Relaxed structures from a DFT study of an adlayer of SiH3 on Mo(321)

They can include metastable forms and reference structures, such as a clean host or a free molecule. Learned potentials proposed many of the starting structures, and made any amorphous part.

A slab (H30Mo66Si10), relaxed in rev-vdW-DF2 with the first 30 atoms held:
106
Lattice="9.9571 0 0 -1.9914 11.1768 0 0 0 25" pbc="T T F"
Mo 0 0 6
Mo 7.966 1.863 6
Mo 5.974 3.726 6
Mo 3.983 5.588 6
Mo 1.991 7.451 6
Mo 0 9.314 6
Mo 2.987 0.532 6.841
Mo 0.996 2.395 6.841
Mo 8.961 4.258 6.841
Mo 6.97 6.121 6.841
Mo 4.978 7.983 6.841
Mo 2.987 9.846 6.841
Mo 5.974 1.065 7.683
Mo 3.983 2.927 7.683
Mo 1.991 4.79 7.683
Mo 0 6.653 7.683
Mo 7.966 8.516 7.683
Mo 5.974 10.379 7.683
Mo 8.961 1.597 8.525
Mo 6.97 3.46 8.525
Mo 4.978 5.322 8.525
Mo 2.987 7.185 8.525
Mo 0.996 9.048 8.525
Mo -0.996 10.911 8.525
Mo 3.983 0.266 9.366
Mo 1.991 2.129 9.366
Mo 0 3.992 9.366
Mo 7.966 5.854 9.366
Mo 5.974 7.717 9.366
Mo 3.983 9.58 9.366
Mo 6.986 0.792 10.23
Mo 4.99 2.657 10.211
Mo 3 4.523 10.195
Mo 1 6.383 10.191
Mo -0.995 8.241 10.189
Mo 6.962 10.098 10.186
Mo 0.042 1.314 11.043
Mo 8.01 3.191 11.047
Mo 2.023 8.77 11.048
Mo 0.015 10.627 11.018
Mo 6.013 5.033 11.057
Mo 4.013 6.912 11.051
Mo 3.004 1.848 11.886
Mo 1.026 3.717 11.878
Mo -0.973 5.583 11.893
Mo 6.981 7.422 11.896
Mo 4.976 9.291 11.922
Mo 2.977 11.157 11.913
Mo 7.983 0.47 12.69
Mo 4.024 4.239 12.709
Mo 2.018 6.097 12.683
Mo -0.012 7.95 12.684
Mo 7.967 9.817 12.651
Mo 6.026 2.335 12.758
Mo 1.003 1.03 13.527
Mo 9.01 2.883 13.516
Mo 1 10.344 13.53
Mo 7.034 4.79 13.552
Mo 4.969 6.617 13.581
Mo 2.948 8.435 13.582
Mo 3.962 1.707 14.398
Mo 1.973 3.488 14.375
Mo 6.012 9.079 14.399
Mo 0.02 5.396 14.452
Mo 3.926 10.86 14.471
Mo 8.039 7.306 14.553
H 6.487 6.215 14.766
Si 7.135 1.942 15.033
Si 5.032 4.005 15.022
Si 2.861 5.921 15.068
Si 0.657 8.012 15.111
Si -1.593 10.178 15.119
H 0.411 0.701 15.234
H 8.786 2.201 15.2
H 6.724 4.234 15.22
H 4.493 6.51 15.294
H 2.475 8.045 15.266
H 6.746 10.224 15.625
H 7.017 0.424 15.688
H 2.847 4.299 15.709
H 4.679 2.543 15.797
H 0.81 6.287 15.757
Si 1.55 10.853 15.841
H 1.518 2.626 15.932
H 3.343 1.305 16.089
H 5.691 8.259 16.06
H 3.264 10.757 16.181
H 6.933 2.481 16.422
H 4.948 4.566 16.416
Si 0.499 3.851 16.49
Si 8.429 5.586 16.477
H 2.784 6.263 16.527
Si 4.514 9.314 16.49
H -1.024 10.129 16.503
H 0.776 8.297 16.577
H 7.335 4.697 16.972
H 3.54 8.341 17.072
H -0.417 2.872 17.165
Si 7.816 7.981 17.328
H 1.323 10.484 17.272
H 7.148 9.304 17.511
H 1.302 4.464 17.599
H 5.046 10.074 17.663
H -0.795 5.884 17.761
H -0.84 8.148 18.049
H 6.939 7.07 18.156

A slab (H30Mo66Si10), relaxed in rev-vdW-DF2 with the first 30 atoms held:
106
Lattice="9.9571 0 0 -1.9914 11.1768 0 0 0 25" pbc="T T F"
Mo 0 0 6
Mo 7.966 1.863 6
Mo 5.974 3.726 6
Mo 3.983 5.588 6
Mo 1.991 7.451 6
Mo 0 9.314 6
Mo 2.987 0.532 6.841
Mo 0.996 2.395 6.841
Mo 8.961 4.258 6.841
Mo 6.97 6.121 6.841
Mo 4.978 7.983 6.841
Mo 2.987 9.846 6.841
Mo 5.974 1.065 7.683
Mo 3.983 2.927 7.683
Mo 1.991 4.79 7.683
Mo 0 6.653 7.683
Mo 7.966 8.516 7.683
Mo 5.974 10.379 7.683
Mo 8.961 1.597 8.525
Mo 6.97 3.46 8.525
Mo 4.978 5.322 8.525
Mo 2.987 7.185 8.525
Mo 0.996 9.048 8.525
Mo -0.996 10.911 8.525
Mo 3.983 0.266 9.366
Mo 1.991 2.129 9.366
Mo 0 3.992 9.366
Mo 7.966 5.854 9.366
Mo 5.974 7.717 9.366
Mo 3.983 9.58 9.366
Mo 6.989 0.789 10.204
Mo 4.995 2.658 10.18
Mo 2.99 4.528 10.178
Mo 0.986 6.387 10.2
Mo -0.989 8.239 10.245
Mo 6.979 10.089 10.224
Mo 0.039 1.309 11.044
Mo 8.018 3.177 11.045
Mo 6.019 5.039 11.042
Mo 4.004 6.92 11.029
Mo 0.019 10.634 11.031
Mo 2.01 8.774 11.054
Mo 4.999 0.006 11.874
Mo 3.014 1.855 11.858
Mo 1.009 3.714 11.877
Mo -0.992 5.574 11.934
Mo 6.964 7.421 11.921
Mo 4.974 9.309 11.903
Mo 4.006 4.248 12.625
Mo 8.003 0.487 12.721
Mo 6.015 2.339 12.685
Mo 1.992 6.104 12.671
Mo -0.006 7.95 12.788
Mo 7.995 9.785 12.799
Mo 1.069 1.065 13.507
Mo 6.95 4.702 13.538
Mo 4.974 6.578 13.536
Mo 2.955 8.478 13.535
Mo 1.04 10.356 13.521
Mo 8.987 2.851 13.579
Mo 3.998 1.8 14.359
Mo 2.027 3.558 14.373
Mo -0.012 5.297 14.446
Mo 5.95 9.087 14.395
Mo 7.883 7.13 14.499
Mo 3.96 10.975 14.463
H 4.447 7.966 14.733
Si 9.243 0.065 14.999
Si 6.922 2.235 15.059
Si 2.203 6.528 15.139
Si 4.637 4.375 15.156
H 6.398 4.414 15.226
H 4.709 6.113 15.238
H 0.831 0.746 15.26
H 8.594 2.566 15.311
H 2.395 8.203 15.255
Si -0.229 9.011 15.373
H 2.904 4.432 15.646
H 6.795 0.701 15.735
H 4.742 2.706 15.678
H 0.653 6.39 15.739
Si 1.595 10.967 15.812
H -1.344 7.844 15.917
H 1.773 2.659 15.966
H 7.152 6.314 15.951
H 3.483 1.413 16.082
H 3.29 10.776 16.145
H -1.057 9.93 16.251
H 8.981 0.405 16.442
H 0.645 8.368 16.438
H 6.775 2.66 16.493
Si 0.624 3.743 16.511
Si 8.568 5.474 16.538
H 2.837 6.369 16.485
H 4.804 4.548 16.648
Si 6.548 7.971 16.625
Si 4.717 9.674 16.593
H 7.638 4.462 17.132
H -0.216 2.679 17.152
H 3.702 8.776 17.236
H 1.357 10.615 17.247
H 5.695 6.988 17.38
H 1.319 4.431 17.656
H -0.971 6.322 17.706
H 7.435 8.586 17.667
H 5.231 10.562 17.69

A slab (H30Mo66Si10), relaxed in rev-vdW-DF2 with the first 30 atoms held:
106
Lattice="9.9571 0 0 -1.9914 11.1768 0 0 0 25" pbc="T T F"
Mo 0 0 6
Mo 7.966 1.863 6
Mo 5.974 3.726 6
Mo 3.983 5.588 6
Mo 1.991 7.451 6
Mo 0 9.314 6
Mo 2.987 0.532 6.841
Mo 0.996 2.395 6.841
Mo 8.961 4.258 6.841
Mo 6.97 6.121 6.841
Mo 4.978 7.983 6.841
Mo 2.987 9.846 6.841
Mo 5.974 1.065 7.683
Mo 3.983 2.927 7.683
Mo 1.991 4.79 7.683
Mo 0 6.653 7.683
Mo 7.966 8.516 7.683
Mo 5.974 10.379 7.683
Mo 8.961 1.597 8.525
Mo 6.97 3.46 8.525
Mo 4.978 5.322 8.525
Mo 2.987 7.185 8.525
Mo 0.996 9.048 8.525
Mo -0.996 10.911 8.525
Mo 3.983 0.266 9.366
Mo 1.991 2.129 9.366
Mo 0 3.992 9.366
Mo 7.966 5.854 9.366
Mo 5.974 7.717 9.366
Mo 3.983 9.58 9.366
Mo 6.985 0.79 10.238
Mo 4.985 2.651 10.221
Mo 3 4.513 10.193
Mo 1 6.394 10.183
Mo -0.998 8.24 10.19
Mo 6.965 10.097 10.18
Mo 0.044 1.321 11.039
Mo 7.998 3.187 11.047
Mo 4.022 6.906 11.044
Mo 2.026 8.774 11.047
Mo 0.022 10.636 11.014
Mo 6.013 5.028 11.057
Mo 3.015 1.839 11.916
Mo 1.026 3.73 11.865
Mo -0.992 5.571 11.874
Mo 6.993 7.416 11.911
Mo 4.994 9.285 11.92
Mo 2.973 11.158 11.926
Mo 2.023 6.107 12.636
Mo 7.993 0.467 12.676
Mo 4.004 4.222 12.735
Mo -0.016 7.962 12.677
Mo 7.983 9.821 12.655
Mo 6.006 2.312 12.784
Mo 1.018 1.053 13.512
Mo 8.998 2.883 13.521
Mo 5.002 6.619 13.545
Mo 1.013 10.332 13.534
Mo 6.998 4.771 13.56
Mo 2.969 8.418 13.581
Mo 2.007 3.564 14.384
Mo 0.034 5.433 14.362
Mo 6.039 9.057 14.406
Mo 3.968 10.857 14.453
Mo 3.888 1.726 14.582
Mo 7.951 7.229 14.572
H 0.105 3.647 14.947
Si 7.127 1.957 15.029
Si 2.948 5.913 15.023
Si 4.969 4.08 15.085
Si 0.696 7.894 15.077
Si -1.572 10.231 15.079
H 0.459 0.721 15.246
H 8.788 2.073 15.154
H 6.604 4.398 15.291
H 4.639 6.464 15.283
H 2.506 8.002 15.272
H 7.079 0.42 15.644
H 6.781 10.214 15.628
H 4.915 2.508 15.802
H 0.794 6.213 15.755
Si 1.715 10.632 15.802
H 7.322 6.253 15.99
H 5.786 8.206 16.052
H 1.599 3.803 16.212
H 3.408 10.689 16.186
H 3.7 1.121 16.281
H 6.967 2.462 16.432
Si 8.654 5.327 16.422
H -0.913 10.064 16.408
H 4.77 4.551 16.503
H 2.89 6.147 16.505
H 0.75 8.243 16.53
Si 4.595 9.284 16.488
Si 2.407 2.46 16.634
H 7.887 4.139 16.91
H 3.617 8.311 17.061
H 1.483 10.266 17.234
H 1.435 1.528 17.285
Si 7.849 8.132 17.266
H 7.286 9.482 17.582
H 3.22 3.073 17.734
H -0.781 5.919 17.697
H 5.104 10.052 17.666
H -0.768 8.126 17.938
H 6.959 7.207 18.056

A slab (H36Mo66Si12), relaxed in rev-vdW-DF2 with the first 30 atoms held:
114
Lattice="9.9571 0 0 -1.9914 11.1768 0 0 0 25" pbc="T T F"
Mo 0 0 6
Mo 7.966 1.863 6
Mo 5.974 3.726 6
Mo 3.983 5.588 6
Mo 1.991 7.451 6
Mo 0 9.314 6
Mo 2.987 0.532 6.841
Mo 0.996 2.395 6.841
Mo 8.961 4.258 6.841
Mo 6.97 6.121 6.841
Mo 4.978 7.983 6.841
Mo 2.987 9.846 6.841
Mo 5.974 1.065 7.683
Mo 3.983 2.927 7.683
Mo 1.991 4.79 7.683
Mo 0 6.653 7.683
Mo 7.966 8.516 7.683
Mo 5.974 10.379 7.683
Mo 8.961 1.597 8.525
Mo 6.97 3.46 8.525
Mo 4.978 5.322 8.525
Mo 2.987 7.185 8.525
Mo 0.996 9.048 8.525
Mo -0.996 10.911 8.525
Mo 3.983 0.266 9.366
Mo 1.991 2.129 9.366
Mo 0 3.992 9.366
Mo 7.966 5.854 9.366
Mo 5.974 7.717 9.366
Mo 3.983 9.58 9.366
Mo 6.973 0.799 10.204
Mo 4.984 2.663 10.202
Mo 2.99 4.525 10.204
Mo 1.001 6.388 10.202
Mo -0.993 8.25 10.204
Mo 6.976 10.114 10.202
Mo 0.033 1.313 11.034
Mo 8.002 3.169 11.042
Mo 6.007 5.039 11.034
Mo 4.019 6.895 11.042
Mo 2.025 8.764 11.034
Mo 0.036 10.62 11.042
Mo 3.01 1.843 11.883
Mo 1.014 3.719 11.89
Mo -0.973 5.568 11.883
Mo 6.988 7.445 11.89
Mo 5.001 9.294 11.883
Mo 3.005 11.17 11.89
Mo 7.991 0.484 12.729
Mo 5.993 2.357 12.724
Mo 4.009 4.209 12.73
Mo 2.011 6.083 12.724
Mo 0.026 7.935 12.729
Mo 7.985 9.808 12.724
Mo 1.044 1.026 13.507
Mo 9.002 2.875 13.534
Mo 7.017 4.751 13.507
Mo 5.019 6.601 13.535
Mo 3.035 8.477 13.508
Mo 1.035 10.326 13.535
Mo 1.949 3.468 14.388
Mo 7.923 7.193 14.388
Mo 3.94 10.919 14.388
Mo 3.957 1.599 14.496
Mo -0.026 5.324 14.496
Mo 5.949 9.05 14.496
Si 9.057 0.251 15.011
Si 7.056 2.08 15.005
Si 5.073 3.975 15.011
Si 3.074 5.806 15.005
Si 1.09 7.701 15.011
Si -0.91 9.53 15.005
H 0.692 0.841 15.256
H 8.642 2.879 15.277
H 6.665 4.565 15.255
H 4.659 6.604 15.278
H 2.682 8.291 15.256
H 0.674 10.33 15.277
H 6.714 0.578 15.737
H 2.732 4.304 15.737
H -1.251 8.028 15.738
H 4.705 2.459 15.842
H 0.721 6.185 15.842
H 6.696 9.911 15.843
H 1.28 2.762 15.851
H 7.254 6.487 15.851
H 3.271 10.211 15.85
H 8.845 0.729 16.426
H 6.869 2.542 16.428
H 4.862 4.454 16.426
H 2.886 6.268 16.429
H 0.878 8.18 16.426
H -1.097 9.992 16.429
Si 4.376 0.299 16.747
Si 2.595 1.893 16.71
Si 0.393 4.025 16.748
Si 8.568 5.618 16.71
Si 6.369 7.752 16.749
Si 4.588 9.346 16.711
H 1.403 1.125 17.182
H 7.376 4.849 17.181
H 3.396 8.576 17.184
H -0.212 2.753 17.259
H 5.764 6.482 17.262
H 1.779 10.204 17.259
H 5.492 0.796 17.604
H 2.935 3.038 17.608
H 1.51 4.522 17.605
H -1.05 6.762 17.608
H 7.487 8.25 17.605
H 4.926 10.491 17.607
H 3.421 1.042 17.858
H -0.562 4.767 17.858
H 5.416 8.497 17.859
